Relaxed structures from a DFT study of the aqueous equilibrium [PtCl(OH)5]²⁻ + Cl⁻ + H⁺ ⇌ [PtCl2(OH)4]²⁻ + H2O

They can include metastable forms and fragments. Learned potentials proposed many of the starting structures.

A dissolved species (2 Cl, 4 H, 4 O and 1 Pt atoms, charge -2, singlet), relaxed in B3LYP-D4 in a continuum of water:
11
pbc="F F F"
Pt -0.082 -0.28 -0.158
Cl 0.866 -1.907 -1.626
Cl -2.29 -0.969 -0.73
O 1.735 0.324 0.452
O -0.07 -1.593 1.394
O -0.847 1.136 1.049
O 0.012 1.103 -1.637
H 2.026 0.934 -0.246
H -0.868 -2.133 1.287
H -0.055 1.508 1.469
H -0.427 1.879 -1.254

A dissolved species (2 Cl, 4 H, 4 O and 1 Pt atoms, charge -2, singlet), relaxed in B3LYP-D4 in a continuum of water:
11
pbc="F F F"
Pt -0.308 0 0.084
Cl -1.709 0.962 1.76
Cl -2.193 -0.427 -1.313
O 0.011 1.791 -0.814
O -0.49 -1.839 0.93
O 0.953 -0.817 -1.253
O 1.305 0.339 1.237
H 0.701 2.204 -0.272
H -1.419 -2.094 0.819
H 1.122 -0.093 -1.878
H 2.028 -0.026 0.7

A dissolved species (2 Cl, 4 H, 4 O and 1 Pt atoms, charge -2, singlet), relaxed in B3LYP-D4 in a continuum of water:
11
pbc="F F F"
Pt -0.057 0.078 -0.083
Cl -1.319 -1.774 -0.839
Cl 1.265 1.849 0.755
O 0.285 0.652 -1.999
O -0.466 -0.476 1.829
O -1.694 1.277 -0.073
O 1.611 -1.082 -0.148
H 1.085 0.169 -2.258
H 0.072 0.113 2.382
H -2.074 1.162 0.812
H 1.293 -1.968 -0.378

A dissolved species (2 Cl, 4 H, 4 O and 1 Pt atoms, charge -2, singlet), relaxed in B3LYP-D4 in a continuum of water:
11
pbc="F F F"
Pt -0.03 0.005 -0.03
Cl -1.484 1.786 -0.636
Cl -0.915 -1.477 -1.665
O 1.214 -1.445 0.609
O -1.363 -0.613 1.374
O 0.836 1.184 1.355
O 1.399 0.611 -1.341
H 1.02 -2.214 0.049
H 1.133 0.256 -2.202
H -2.18 -0.125 1.193
H 0.371 2.034 1.294

A dissolved species (2 Cl, 4 H, 4 O and 1 Pt atoms, charge -2, singlet), relaxed in B3LYP-D4 in a continuum of water:
11
pbc="F F F"
Pt 0.021 0.037 0.002
Cl 2.269 0.415 0.679
Cl -0.358 2.317 -0.559
O 0.239 -1.929 0.387
O 0.567 -0.347 -1.917
O -0.604 0.308 1.915
O -1.883 -0.399 -0.488
H -2.26 0.433 -0.815
H 0.709 0.52 -2.328
H 1.141 -2.023 0.733
H 0.16 0.667 2.392

A dissolved species (2 Cl, 4 H, 4 O and 1 Pt atoms, charge -2, singlet), relaxed in B3LYP-D4 in a continuum of water:
11
pbc="F F F"
Pt -0.074 0.091 -0.056
Cl -1.444 -1.189 -1.523
Cl 0.157 1.848 -1.649
O -0.173 -1.388 1.31
O 1.65 -0.738 -0.731
O -1.732 0.921 0.773
O 1.011 1.119 1.29
H -0.741 -2.063 0.907
H 1.882 -0.245 -1.533
H -2.466 0.696 0.181
H 1.929 0.947 1.029

A dissolved species (2 Cl, 4 H, 4 O and 1 Pt atoms, charge -2, singlet), relaxed in B3LYP-D4 in a continuum of water:
11
pbc="F F F"
Pt 0.083 -0.082 -0.156
Cl 0.888 0.469 -2.311
Cl -0.751 -0.514 2.015
O -1.589 1.008 -0.541
O 1.727 -1.22 0.185
O -0.841 -1.729 -0.897
O 1.068 1.535 0.583
H 0.842 1.562 1.526
H -2.112 0.969 0.275
H 2.384 -0.597 0.532
H -1.699 -1.403 -1.21

A dissolved species with 12 outer waters (2 Cl, 28 H, 16 O and 1 Pt atoms, charge -2, singlet), relaxed in B3LYP-D4 in a continuum of water:
47
pbc="F F F"
Pt -0.559 0.545 -0.174
Cl -2.499 1.645 0.63
Cl -1.786 -0.477 -1.931
O -0.152 2.13 -1.374
O -0.864 -1.082 0.996
O 1.138 -0.36 -0.807
O 0.475 1.41 1.33
H 0.189 2.847 -0.805
H -1.64 -0.94 1.576
H 1.384 0.048 -1.659
H 1.315 0.912 1.426
O -0.49 1.936 3.751
H -1.195 2.586 3.613
H -0.175 1.704 2.831
O -3.153 -0.768 2.696
H -3.236 0.106 2.273
H -2.656 -0.596 3.533
O 0.881 3.958 0.658
H 1.827 4.104 0.511
H 0.814 3.025 1.003
O -0.726 0.809 -4.78
H 0.161 1.019 -4.409
H -1.14 0.306 -4.055
O -1.57 -0.278 4.891
H -1.16 0.55 4.525
H -2.027 0.002 5.698
O 1.52 1.288 -3.214
H 2.292 1.86 -3.331
H 0.942 1.737 -2.525
O 2.854 -0.212 1.277
H 2.441 -0.971 1.745
H 2.399 -0.255 0.398
O -1.365 -3.392 -0.231
H -1.84 -3.172 -1.047
H -1.236 -2.505 0.216
O 1.233 -2.375 2.09
H 0.444 -1.848 1.788
H 1.472 -2.857 1.275
O 1.351 -3.057 -0.786
H 0.414 -3.336 -0.669
H 1.283 -2.066 -0.838
O -1.847 3.074 -3.261
H -1.297 2.758 -2.498
H -1.601 2.443 -3.964
O 2.327 -4.009 -3.157
H 1.983 -3.674 -2.29
H 3.078 -4.573 -2.921

A dissolved species with 12 outer waters (2 Cl, 28 H, 16 O and 1 Pt atoms, charge -2, singlet), relaxed in B3LYP-D4 in a continuum of water:
47
pbc="F F F"
Pt -0.844 0.649 0.211
Cl -1.539 1.227 2.401
Cl -3.083 0.192 -0.441
O -1.079 2.569 -0.397
O -0.528 -1.275 0.77
O -0.178 0.158 -1.634
O 1.05 1.065 0.755
H -0.397 3.106 0.05
H -1.271 -1.821 0.453
H -0.55 0.82 -2.246
H 1.665 0.615 0.134
O 3.125 -0.358 -0.593
H 2.554 -1.156 -0.682
H 3.59 -0.52 0.26
O -1.134 2.59 -3.076
H -2.093 2.736 -3.221
H -1.046 2.687 -2.091
O 1.99 0.247 3.154
H 1.6 0.595 2.308
H 1.48 -0.583 3.297
O 1.282 3.706 0.911
H 1.299 2.708 0.896
H 1.118 3.939 1.837
O 4.134 -1.044 1.961
H 3.435 -0.538 2.445
H 3.765 -1.952 1.915
O -3.522 3.597 -0.334
H -4.075 2.945 0.122
H -2.6 3.206 -0.291
O 1.429 -2.539 -0.49
H 0.706 -2.033 -0.009
H 1.01 -2.771 -1.339
O -3.919 3.195 -3.037
H -3.849 3.338 -2.059
H -4.478 2.409 -3.132
O -0.498 -2.302 -2.549
H -0.65 -2.271 -3.505
H -0.413 -1.345 -2.249
O -2.483 -2.98 -0.751
H -2.971 -2.136 -0.731
H -1.813 -2.836 -1.461
O 0.536 -2.142 3.092
H 1.257 -2.704 2.739
H 0.076 -1.808 2.275
O 2.685 -3.464 1.729
H 2.954 -4.394 1.759
H 2.272 -3.325 0.842
